Relaxed structures from a DFT study of the midpoint of the slip by 1/6[11-2] on (111) in a random fcc Cu0.917Ga0.083 alloy

They can include metastable forms and reference structures, such as a clean host or a free molecule. Learned potentials proposed many of the starting structures, and made any amorphous part.

The alloy (Cu66Ga6), relaxed in r2SCAN with the slip held at 50% of its length:
72
Lattice="7.6387 -4.4102 0 0 8.8204 0 0.6366 0.3675 12.5203" pbc="T T T"
Cu 1.274 0.738 1.039
Cu 2.555 2.94 1.049
Cu 5.101 -1.479 1.068
Cu 7.628 -1.479 1.053
Cu 3.83 0.725 1.051
Cu 6.356 0.725 1.079
Cu 5.098 2.947 1.07
Cu 7.651 2.967 1.078
Ga 1.286 5.148 1.059
Cu 3.846 5.15 1.059
Cu 6.374 5.151 1.068
Cu 2.565 7.363 1.05
Cu 7.624 -2.945 3.134
Cu 3.836 -0.75 3.131
Cu 6.361 -0.743 3.143
Ga 2.549 1.457 3.121
Cu 5.107 1.469 3.137
Cu 7.621 1.477 3.145
Cu 1.253 3.675 3.141
Cu 3.838 3.687 3.131
Cu 6.363 3.675 3.14
Cu 2.555 5.897 3.136
Cu 5.105 5.881 3.135
Cu 1.262 8.078 3.137
Cu 6.364 -2.21 5.213
Cu 2.518 -0.026 5.191
Cu 5.107 -0.012 5.202
Cu 7.618 -0.003 5.22
Cu 1.244 2.193 5.222
Cu 3.835 2.207 5.208
Cu 6.366 2.205 5.211
Ga 2.542 4.424 5.231
Cu 5.105 4.411 5.219
Cu 7.618 4.401 5.214
Cu 1.252 6.623 5.212
Cu 3.827 6.62 5.207
Ga 3.766 0.702 7.232
Cu 5.095 -1.495 7.285
Cu 7.622 -1.471 7.298
Cu 1.234 0.728 7.288
Cu 6.365 0.73 7.291
Cu 2.523 2.943 7.299
Cu 5.095 2.945 7.296
Cu 7.63 2.941 7.281
Cu 1.254 5.145 7.305
Cu 3.824 5.143 7.31
Cu 6.358 5.148 7.287
Cu 2.524 7.323 7.292
Cu 7.637 -2.928 9.365
Cu 3.807 -0.761 9.371
Cu 6.372 -0.748 9.379
Cu 2.52 1.467 9.368
Ga 5.099 1.474 9.416
Cu 7.658 1.472 9.355
Cu 1.272 3.676 9.364
Cu 3.808 3.683 9.377
Cu 6.372 3.705 9.353
Cu 2.549 5.87 9.365
Cu 5.093 5.88 9.372
Cu 1.274 8.088 9.359
Cu 4.476 -1.832 11.501
Cu 7.009 -1.841 11.509
Cu 5.742 0.346 11.534
Cu 0.659 0.395 11.494
Cu 3.19 0.375 11.501
Cu 1.912 2.58 11.492
Cu 4.444 2.589 11.528
Ga 7.035 2.6 11.518
Cu 0.648 4.768 11.489
Cu 3.202 4.786 11.494
Cu 5.736 4.797 11.508
Cu 1.95 7.005 11.481

The alloy (Cu66Ga6), relaxed in r2SCAN with the slip held at 50% of its length:
72
Lattice="7.6386 -4.4101 0 0 8.8203 0 -0.6365 0.3675 12.5278" pbc="T T T"
Cu 5.716 -3.295 1.2
Cu 1.949 -1.121 1.193
Cu 4.466 -1.101 1.185
Cu 6.984 -1.074 1.184
Cu 3.218 1.098 1.199
Cu 5.733 1.115 1.188
Cu 1.946 3.317 1.178
Cu 4.471 3.306 1.195
Cu 7.012 3.307 1.193
Cu 0.65 5.521 1.175
Cu 3.202 5.508 1.174
Ga 0.672 1.142 1.271
Cu 4.449 -2.563 3.259
Cu 6.975 -2.561 3.283
Cu 3.197 -0.364 3.272
Cu 5.708 -0.353 3.272
Cu 1.951 1.841 3.305
Cu 4.466 1.845 3.272
Cu 7 1.846 3.258
Cu 3.206 4.047 3.261
Cu 5.725 4.037 3.256
Ga 0.637 4.056 3.276
Cu 1.928 6.258 3.262
Cu 0.657 8.435 3.276
Cu 3.183 -1.822 5.33
Cu 5.715 -1.812 5.348
Cu 4.448 0.377 5.349
Cu 3.186 2.566 5.349
Cu 5.725 2.556 5.339
Cu 1.911 4.776 5.345
Cu 4.452 4.776 5.323
Ga 7.004 4.775 5.345
Cu 0.643 6.969 5.347
Cu 1.924 0.364 5.358
Cu 6.988 0.375 5.365
Cu 0.64 2.58 5.373
Cu 5.733 -3.287 7.416
Cu 1.905 -1.096 7.431
Cu 4.458 -1.081 7.425
Cu 6.997 -1.095 7.442
Cu 0.642 1.107 7.44
Cu 3.17 1.098 7.429
Cu 5.719 1.093 7.42
Cu 1.892 3.292 7.436
Cu 4.431 3.275 7.393
Cu 7.008 3.286 7.416
Cu 0.618 5.503 7.429
Ga 3.169 5.519 7.414
Ga 5.678 4.005 9.44
Cu 4.44 -2.555 9.51
Cu 6.992 -2.566 9.504
Cu 3.18 -0.366 9.504
Cu 5.722 -0.367 9.505
Cu 1.902 1.833 9.505
Cu 4.433 1.809 9.503
Cu 7.002 1.808 9.494
Cu 0.622 4.031 9.517
Cu 3.149 4.025 9.518
Cu 1.897 6.243 9.514
Cu 0.648 8.439 9.496
Cu 3.179 -1.834 11.584
Cu 5.704 -1.812 11.581
Cu 1.948 0.358 11.571
Cu 4.457 0.374 11.589
Cu 6.996 0.369 11.575
Cu 0.633 2.575 11.585
Cu 3.178 2.573 11.592
Cu 5.725 2.559 11.585
Cu 1.902 4.776 11.578
Cu 4.435 4.787 11.59
Ga 7.029 4.761 11.582
Cu 0.655 6.959 11.582

The alloy (Cu66Ga6), relaxed in r2SCAN with the slip held at 50% of its length:
72
Lattice="7.6386 -4.4101 0 0 8.8203 0 0 -0.735 12.5276" pbc="T T T"
Cu 6.367 -3.668 1.124
Cu 2.575 -1.497 1.129
Cu 5.1 -1.466 1.119
Cu 7.637 -1.437 1.118
Cu 3.848 0.737 1.122
Cu 6.364 0.744 1.112
Cu 5.098 2.944 1.116
Cu 2.572 2.978 1.102
Cu 1.281 5.16 1.102
Cu 3.838 5.153 1.106
Cu 0.006 7.33 1.13
Ga 1.335 0.746 1.184
Cu 7.635 0.757 3.238
Cu 3.833 2.943 3.249
Cu 6.353 2.934 3.237
Cu 2.564 5.168 3.236
Cu 5.091 5.151 3.241
Cu 7.622 -3.677 3.262
Cu 3.838 -1.471 3.263
Cu 6.354 -1.458 3.258
Cu 2.583 0.718 3.298
Cu 5.101 0.738 3.254
Ga 1.276 2.971 3.277
Cu 1.29 7.339 3.253
Cu 6.353 -2.916 5.333
Cu 2.564 -0.742 5.346
Cu 5.086 -0.727 5.336
Cu 3.822 1.461 5.334
Cu 6.359 1.455 5.32
Cu 2.548 3.678 5.333
Cu 5.086 3.674 5.31
Cu 1.282 5.869 5.326
Cu 3.822 5.893 5.314
Ga 0 8.082 5.325
Cu 7.622 -0.723 5.352
Cu 1.275 1.477 5.353
Cu 5.092 -2.185 7.411
Cu 7.634 -2.196 7.425
Cu 1.279 0.004 7.419
Cu 3.809 -0.007 7.416
Cu 6.354 -0.01 7.405
Cu 2.529 2.188 7.418
Cu 5.066 2.172 7.376
Cu 1.255 4.402 7.415
Ga 3.808 4.417 7.401
Cu 6.37 4.433 7.4
Cu 0.006 6.594 7.394
Cu 2.542 6.621 7.419
Ga 6.317 2.897 9.417
Cu 7.633 -3.666 9.485
Cu 3.813 -1.468 9.496
Cu 6.358 -1.472 9.491
Cu 2.538 0.728 9.487
Cu 5.071 0.706 9.488
Cu 1.261 2.93 9.502
Cu 3.786 2.923 9.502
Cu 0 5.113 9.481
Cu 2.534 5.144 9.504
Cu 5.078 5.165 9.495
Cu 1.278 7.338 9.479
Cu 6.353 -2.917 11.571
Cu 2.567 -0.746 11.564
Cu 5.095 -0.737 11.568
Cu 7.637 -0.734 11.564
Cu 1.278 1.483 11.57
Cu 3.82 1.464 11.567
Cu 6.361 1.451 11.567
Cu 2.546 3.679 11.566
Cu 5.076 3.678 11.568
Cu 1.285 5.861 11.567
Cu 3.823 5.881 11.569
Ga -0.001 8.08 11.57

The alloy (Cu66Ga6), relaxed in r2SCAN with the slip held at 50% of its length:
72
Lattice="7.6386 -4.4101 0 0 8.8203 0 0.6365 0.3675 12.5247" pbc="T T T"
Cu 5.093 -1.464 1.096
Cu 7.631 -1.448 1.11
Cu 3.854 0.74 1.108
Cu 6.369 0.739 1.093
Cu 5.101 2.941 1.096
Cu 7.646 2.926 1.107
Cu 2.578 2.962 1.095
Cu 1.284 5.153 1.091
Cu 3.833 5.152 1.091
Cu 6.359 5.155 1.105
Cu 2.571 7.337 1.11
Ga 1.337 0.761 1.195
Cu 7.599 -2.946 3.197
Cu 3.825 -0.723 3.188
Cu 6.34 -0.734 3.179
Cu 2.604 1.495 3.235
Cu 5.116 1.476 3.175
Cu 7.639 1.465 3.171
Ga 1.279 3.691 3.21
Cu 3.856 3.694 3.172
Cu 6.357 3.662 3.16
Cu 2.566 5.898 3.173
Cu 5.083 5.893 3.158
Cu 1.271 8.061 3.192
Cu 4.464 -1.826 5.294
Cu 6.992 -1.813 5.325
Ga 0.646 0.364 5.317
Cu 3.202 0.36 5.341
Cu 5.723 0.375 5.317
Cu 4.437 2.556 5.296
Cu 6.991 2.558 5.297
Cu 0.631 4.797 5.346
Cu 3.179 4.777 5.308
Cu 5.72 4.772 5.274
Cu 1.924 6.973 5.318
Cu 1.911 2.588 5.358
Cu 5.698 3.274 7.341
Cu 7.003 -3.289 7.38
Cu 3.18 -1.098 7.41
Cu 5.729 -1.079 7.398
Cu 1.917 1.106 7.409
Cu 4.447 1.097 7.402
Cu 6.992 1.095 7.388
Cu 0.628 3.319 7.418
Cu 3.169 3.294 7.408
Cu 1.896 5.504 7.404
Ga 4.444 5.518 7.373
Cu 0.641 7.693 7.379
Ga 6.952 4 9.392
Cu 5.714 -2.552 9.475
Cu 1.913 -0.38 9.466
Cu 4.447 -0.367 9.483
Cu 6.995 -0.367 9.479
Cu 0.629 1.845 9.47
Cu 3.176 1.832 9.473
Cu 5.709 1.81 9.469
Cu 1.896 4.032 9.486
Cu 4.424 4.027 9.485
Cu 0.637 6.216 9.464
Cu 3.172 6.243 9.487
Cu 4.458 2.567 11.55
Cu 7.001 2.553 11.549
Cu 5.715 4.782 11.549
Cu 4.455 -1.838 11.553
Cu 6.99 -1.812 11.552
Ga 0.639 0.368 11.554
Cu 3.199 0.36 11.55
Cu 5.728 0.367 11.55
Cu 1.913 2.586 11.554
Cu 0.637 4.776 11.55
Cu 3.183 4.775 11.552
Cu 1.923 6.959 11.55

The alloy (Cu66Ga6), relaxed in r2SCAN with the slip held at 50% of its length:
72
Lattice="7.6386 -4.4101 0 0 8.8203 0 -0.6365 0.3675 12.5265" pbc="T T T"
Cu 6.36 -3.664 1.093
Cu 2.573 -1.486 1.097
Cu 5.098 -1.465 1.084
Cu 3.855 0.738 1.088
Cu 6.369 0.742 1.078
Cu 5.101 2.943 1.09
Cu -0.007 2.963 1.082
Cu 2.577 2.961 1.073
Cu 1.281 5.155 1.075
Cu 3.833 5.152 1.08
Cu 0.008 7.34 1.098
Ga 1.334 0.755 1.16
Cu 5.088 -2.931 3.153
Cu 3.834 -0.732 3.17
Cu 6.35 -0.724 3.16
Cu -0.021 1.479 3.176
Cu 2.589 1.475 3.197
Cu 5.105 1.474 3.157
Ga 1.273 3.691 3.183
Cu 3.842 3.679 3.158
Cu 6.359 3.673 3.155
Cu -0.006 5.888 3.159
Cu 2.56 5.892 3.165
Cu 1.289 8.069 3.184
Cu 3.824 -2.195 5.227
Cu 6.349 -2.178 5.242
Cu 5.087 0.008 5.234
Cu 3.831 2.192 5.238
Cu 6.353 2.197 5.237
Cu 2.558 4.399 5.248
Cu 5.088 4.414 5.22
Ga -0.002 0.006 5.253
Cu 2.564 -0.005 5.254
Cu 1.28 2.208 5.265
Cu -0.022 4.419 5.265
Cu 1.271 6.605 5.253
Cu 4.428 3.281 7.338
Cu 5.731 -3.292 7.364
Cu 1.906 -1.092 7.399
Cu 4.461 -1.088 7.372
Cu 6.998 -1.1 7.39
Cu 0.64 1.109 7.394
Cu 3.176 1.099 7.38
Cu 5.725 1.09 7.368
Cu 1.893 3.295 7.394
Cu 7.008 3.284 7.366
Cu 0.617 5.504 7.393
Ga 3.162 5.524 7.367
Cu 6.997 -2.562 9.45
Ga 5.68 3.999 9.377
Cu 4.441 -2.554 9.463
Cu 3.177 -0.366 9.465
Cu 5.723 -0.369 9.458
Cu 1.905 1.83 9.457
Cu 4.435 1.806 9.453
Cu 7 1.807 9.454
Cu 0.623 4.032 9.469
Cu 3.15 4.028 9.472
Cu 1.895 6.246 9.474
Cu 0.64 8.442 9.455
Cu 3.182 -1.837 11.539
Cu 5.717 -1.813 11.534
Cu 1.928 0.36 11.535
Cu 4.457 0.365 11.535
Cu 7.002 0.367 11.532
Cu 0.643 2.586 11.533
Cu 3.187 2.567 11.535
Cu 5.725 2.553 11.538
Cu 1.909 4.778 11.536
Cu 4.442 4.78 11.538
Ga 7.001 4.777 11.535
Cu 0.648 6.961 11.54

The alloy (Cu66Ga6), relaxed in r2SCAN with the slip held at 50% of its length:
72
Lattice="7.6386 -4.4101 0 0 8.8203 0 0 -0.735 12.5254" pbc="T T T"
Cu 6.361 -3.665 1.08
Cu 2.573 -1.485 1.082
Cu 5.097 -1.466 1.073
Cu 7.63 -1.448 1.069
Cu 3.856 0.738 1.077
Cu 6.369 0.742 1.063
Ga 1.332 0.756 1.142
Cu 5.102 2.942 1.073
Cu 2.577 2.961 1.056
Cu 1.284 5.157 1.058
Cu 3.834 5.15 1.062
Cu 0.007 7.34 1.076
Cu 5.087 -2.93 3.138
Cu 5.104 1.476 3.148
Cu 7.634 1.477 3.14
Cu 3.842 3.681 3.14
Cu 6.359 3.671 3.14
Cu 2.564 5.892 3.148
Cu 7.619 -2.933 3.165
Cu 1.287 -0.753 3.162
Cu 3.832 -0.731 3.159
Cu 6.347 -0.725 3.151
Cu 2.587 1.477 3.184
Ga 1.275 3.691 3.162
Ga 7.638 -4.412 5.237
Cu 3.821 -2.187 5.215
Cu 6.349 -2.182 5.233
Cu 2.561 -0.001 5.235
Cu 5.089 0.01 5.229
Cu 7.624 0.005 5.248
Cu 3.824 2.198 5.227
Cu 6.362 2.189 5.215
Cu 2.55 4.407 5.23
Cu 5.084 4.413 5.202
Cu 1.282 6.6 5.226
Cu 1.276 2.21 5.253
Cu 6.361 -3.658 7.31
Cu 2.54 -1.459 7.311
Cu 7.633 -1.471 7.327
Cu 5.092 -1.448 7.313
Cu 1.276 0.736 7.323
Cu 3.811 0.728 7.304
Cu 6.358 0.723 7.3
Cu 2.533 2.917 7.314
Cu 5.065 2.924 7.259
Cu 1.26 5.131 7.311
Ga 3.808 5.157 7.301
Cu 0.006 7.333 7.291
Cu 7.63 -3.656 9.436
Cu 6.359 -1.47 9.449
Cu 2.539 0.734 9.436
Cu 5.07 0.695 9.444
Cu 1.267 2.934 9.448
Ga 6.313 2.89 9.36
Cu 0 5.112 9.438
Cu 1.272 7.346 9.431
Cu 3.808 -1.466 9.455
Cu 3.794 2.921 9.452
Cu 2.536 5.14 9.457
Cu 5.077 5.159 9.453
Cu 6.351 -2.918 11.521
Cu 2.564 -0.741 11.518
Cu 5.094 -0.741 11.524
Cu 6.362 1.45 11.517
Cu 1.279 1.485 11.517
Cu 3.824 1.464 11.521
Cu 0.002 3.675 11.52
Cu 2.548 3.675 11.516
Cu 5.078 3.677 11.523
Ga 7.634 3.677 11.511
Cu 1.287 5.86 11.518
Cu 3.818 5.88 11.527

The alloy (Cu66Ga6), relaxed in r2SCAN with the slip held at 50% of its length:
72
Lattice="7.6386 -4.4101 0 0 8.8203 0 0.6365 0.3675 12.5211" pbc="T T T"
Cu 7.629 -1.448 1.048
Cu 2.578 2.964 1.049
Cu 1.28 5.161 1.045
Cu 5.101 -1.469 1.058
Cu 3.86 0.737 1.067
Cu 6.371 0.74 1.057
Ga 1.327 0.753 1.108
Cu 5.099 2.939 1.069
Cu 7.646 2.936 1.059
Cu 3.832 5.153 1.057
Cu 6.363 5.151 1.055
Cu 2.574 7.337 1.068
Cu 7.619 -2.933 3.137
Cu 3.834 -0.734 3.143
Cu 6.348 -0.726 3.136
Cu 5.104 1.474 3.142
Cu 7.634 1.482 3.127
Ga 1.272 3.693 3.144
Cu 3.84 3.681 3.137
Cu 6.358 3.671 3.125
Cu 2.562 5.893 3.133
Cu 5.09 5.886 3.123
Cu 1.289 8.072 3.142
Cu 2.587 1.475 3.164
Cu 6.352 -2.183 5.212
Cu 2.563 -0.002 5.217
Cu 5.087 0.006 5.216
Cu 7.623 0.009 5.228
Cu 1.278 2.211 5.228
Cu 3.826 2.198 5.221
Cu 6.359 2.193 5.211
Cu 2.545 4.41 5.219
Cu 5.087 4.408 5.2
Ga 7.64 4.409 5.214
Cu 1.279 6.605 5.213
Cu 3.821 6.627 5.194
Cu 5.093 -1.456 7.289
Cu 7.633 -1.457 7.292
Cu 1.283 0.74 7.296
Cu 3.81 0.725 7.292
Cu 6.353 0.727 7.284
Cu 2.529 2.925 7.297
Cu 5.074 2.911 7.282
Cu 7.637 2.922 7.288
Cu 1.248 5.141 7.293
Ga 3.808 5.15 7.289
Cu 6.369 5.161 7.29
Cu 2.544 7.355 7.29
Cu 7.635 -2.92 9.34
Cu 1.284 8.067 9.339
Cu 3.814 -0.745 9.375
Cu 6.358 -0.735 9.359
Cu 5.065 1.438 9.371
Cu 7.628 1.447 9.366
Cu 2.544 1.462 9.365
Ga 6.333 3.646 9.361
Cu 1.255 3.671 9.372
Cu 3.778 3.653 9.391
Cu 2.526 5.872 9.375
Cu 5.083 5.892 9.385
Cu 4.457 -1.837 11.512
Cu 6.991 -1.826 11.489
Ga 0.626 0.361 11.452
Cu 3.211 0.366 11.503
Cu 5.736 0.357 11.505
Cu 6.999 2.547 11.521
Cu 1.921 2.593 11.496
Cu 4.458 2.564 11.51
Cu 0.64 4.78 11.499
Cu 3.178 4.787 11.507
Cu 5.703 4.776 11.521
Cu 1.922 6.976 11.496
